Relaxed structures: Cmcm YSi(111) on Fm-3m LaSb(100)

4 cells of YSi(111) on 6 of LaSb(100), with [3-1-2] along [011]; the film is strained by +1.8% and +0.6% in the plane and −0.2% along its normal. The learned potential PET-MAD placed the film on the substrate, for up to three pairs of terminations. DFT then relaxed up to 6 Å on each side of the interface, with the rest of the substrate held and the rest of the film rigid, and the same atoms of each slab alone.

The interface (24 La, 24 Sb, 40 Si and 40 Y atoms), relaxed in r2SCAN+rVV10:
128
Lattice="9.2471 0 0 0 13.8706 0 0 0 38.4" pbc="T T F"
Sb 4.62 0.015 7.027
Sb 9.243 0.015 7.027
Sb 4.62 4.638 7.027
Sb 9.243 4.638 7.027
Sb 4.62 9.261 7.027
Sb 9.243 9.261 7.027
La 2.312 2.329 7.189
La 6.935 2.329 7.189
La 2.312 6.953 7.189
La 6.935 6.953 7.189
La 2.312 11.577 7.189
La 6.935 11.577 7.189
La 0.005 0.013 10.316
La 4.628 0.013 10.316
Sb 2.307 2.323 10.346
Sb 6.931 2.323 10.346
La 0.005 4.637 10.316
La 4.628 4.637 10.316
Sb 2.307 6.946 10.346
Sb 6.931 6.946 10.346
La 0.005 9.26 10.316
La 4.628 9.26 10.316
Sb 2.307 11.57 10.346
Sb 6.931 11.57 10.346
Sb 4.631 4.618 13.531
La 2.305 6.915 13.54
Sb 0.017 9.249 13.526
La 2.336 2.302 13.636
La 6.939 2.308 13.574
Sb 0.016 4.586 13.63
La 6.974 6.916 13.617
Sb 4.632 9.231 13.605
La 2.34 11.55 13.641
La 6.932 11.547 13.589
Sb 4.631 13.85 13.621
Sb 0.02 13.866 13.581
La 9.217 0.026 16.725
La 4.638 4.686 16.715
Sb 2.289 6.89 16.699
La 0.067 9.221 16.745
Sb 6.886 2.332 16.808
La 4.629 9.131 16.786
Sb 7.005 11.493 16.85
La 0.045 4.53 16.942
Sb 7.022 6.92 16.92
La 4.717 13.827 16.952
Sb 2.401 2.245 17.112
Sb 2.316 11.565 17.093
Si 0.133 1.996 19.576
Y 6.677 3.213 19.745
Si 4.745 5.494 19.669
Y 2.085 6.786 19.697
Si 0.157 9.043 19.722
Y 6.748 10.318 19.719
Si 4.83 12.511 19.703
Y 2.094 13.686 19.716
Y 7.543 6.725 20.089
Y 2.964 3.208 20.177
Y 2.913 10.24 20.198
Si 0.202 4.424 20.274
Si 4.803 7.936 20.316
Y 7.583 13.64 20.275
Si 4.831 0.912 20.473
Si 0.184 11.363 20.466
Si 7.765 4.309 22.232
Si 3.158 7.797 22.238
Si 3.123 0.828 22.278
Si 7.769 11.242 22.298
Y 0.412 2.009 22.424
Y 5.037 5.475 22.458
Y 0.409 8.936 22.493
Y 5.024 12.405 22.485
Y 5.97 1.949 23.034
Y 1.338 5.412 23
Y 5.967 8.889 23.008
Y 1.352 12.357 23.018
Si 3.236 3.14 23.178
Si 7.86 6.607 23.153
Si 3.245 10.078 23.182
Si 7.875 13.55 23.203
Si 1.521 2.996 24.99
Si 6.145 6.464 24.99
Si 1.521 9.931 24.99
Si 6.145 13.399 24.99
Y 3.436 0.717 25.173
Y 8.059 4.185 25.173
Y 3.436 7.653 25.173
Y 8.059 11.12 25.173
Y 9.004 0.648 25.768
Y 4.38 4.115 25.768
Y 9.004 7.583 25.768
Y 4.38 11.051 25.768
Si 6.292 1.833 25.949
Si 1.669 5.301 25.949
Si 6.292 8.768 25.949
Si 1.669 12.236 25.949
Si 4.575 1.661 27.731
Si 9.198 5.128 27.731
Si 4.575 8.596 27.731
Si 9.198 12.063 27.731
Y 1.857 2.861 27.917
Y 6.481 6.328 27.917
Y 1.857 9.796 27.917
Y 6.481 13.264 27.917
Y 7.436 2.788 28.494
Y 2.813 6.256 28.494
Y 7.436 9.723 28.494
Y 2.813 13.191 28.494
Si 0.071 0.494 28.668
Si 4.695 3.962 28.668
Si 0.071 7.43 28.668
Si 4.695 10.897 28.668
Si 7.639 0.384 30.569
Y 4.875 1.502 30.628
Si 3.015 3.851 30.569
Y 0.252 4.97 30.628
Si 7.639 7.319 30.569
Y 4.875 8.437 30.628
Si 3.015 10.787 30.569
Y 0.252 11.905 30.628
Y 1.113 1.453 31.175
Y 5.737 4.921 31.175
Y 1.113 8.388 31.175
Y 5.737 11.856 31.175
Si 7.619 2.703 31.422
Si 2.995 6.171 31.422
Si 7.619 9.638 31.422
Si 2.995 13.106 31.422

The strained slab of Cmcm YSi(111) alone (40 Si and 40 Y atoms), relaxed in r2SCAN+rVV10:
80
Lattice="9.2471 0 0 0 13.8706 0 0 0 25.6" pbc="T T F"
Si 0.274 2.082 6.84
Si 4.897 5.55 6.84
Si 0.273 9.017 6.84
Si 4.897 12.485 6.84
Y 6.774 3.288 7.078
Y 2.15 6.755 7.078
Y 6.774 10.223 7.078
Y 2.15 13.691 7.078
Y 3.02 3.249 7.631
Y 7.644 6.717 7.631
Y 3.02 10.185 7.631
Y 7.644 13.652 7.631
Si 4.867 0.909 7.688
Si 0.243 4.376 7.688
Si 4.867 7.844 7.688
Si 0.243 11.312 7.688
Si 3.172 0.782 9.6
Si 7.796 4.249 9.6
Si 3.172 7.717 9.6
Si 7.796 11.185 9.6
Y 0.443 1.963 9.758
Y 5.066 5.43 9.758
Y 0.443 8.898 9.758
Y 5.066 12.366 9.758
Y 6.015 1.896 10.336
Y 1.391 5.364 10.336
Y 6.015 8.832 10.336
Y 1.391 12.299 10.336
Si 3.299 3.1 10.526
Si 7.922 6.567 10.526
Si 3.299 10.035 10.526
Si 7.922 13.503 10.526
Si 1.573 2.943 12.322
Si 6.197 6.411 12.322
Si 1.573 9.879 12.322
Si 6.197 13.346 12.322
Y 3.487 0.665 12.504
Y 8.111 4.132 12.504
Y 3.487 7.6 12.504
Y 8.111 11.068 12.504
Y 9.056 0.595 13.1
Y 4.432 4.063 13.1
Y 9.056 7.53 13.1
Y 4.432 10.998 13.1
Si 6.344 1.78 13.281
Si 1.721 5.248 13.281
Si 6.344 8.716 13.281
Si 1.721 12.183 13.281
Si 4.627 1.608 15.063
Si 0.003 5.075 15.063
Si 4.627 8.543 15.063
Si 0.003 12.011 15.063
Y 1.909 2.808 15.249
Y 6.533 6.275 15.249
Y 1.909 9.743 15.249
Y 6.533 13.211 15.249
Y 7.488 2.735 15.826
Y 2.865 6.203 15.826
Y 7.488 9.67 15.826
Y 2.865 13.138 15.826
Si 0.123 0.442 16
Si 4.747 3.909 16
Si 0.123 7.377 16
Si 4.747 10.845 16
Si 7.691 0.331 17.901
Si 3.067 3.799 17.901
Si 7.691 7.266 17.901
Si 3.067 10.734 17.901
Y 4.927 1.449 17.959
Y 0.304 4.917 17.959
Y 4.927 8.385 17.959
Y 0.304 11.852 17.959
Y 1.165 1.4 18.507
Y 5.789 4.868 18.507
Y 1.165 8.336 18.507
Y 5.789 11.803 18.507
Si 7.67 2.65 18.753
Si 3.047 6.118 18.753
Si 7.67 9.586 18.753
Si 3.047 13.053 18.753
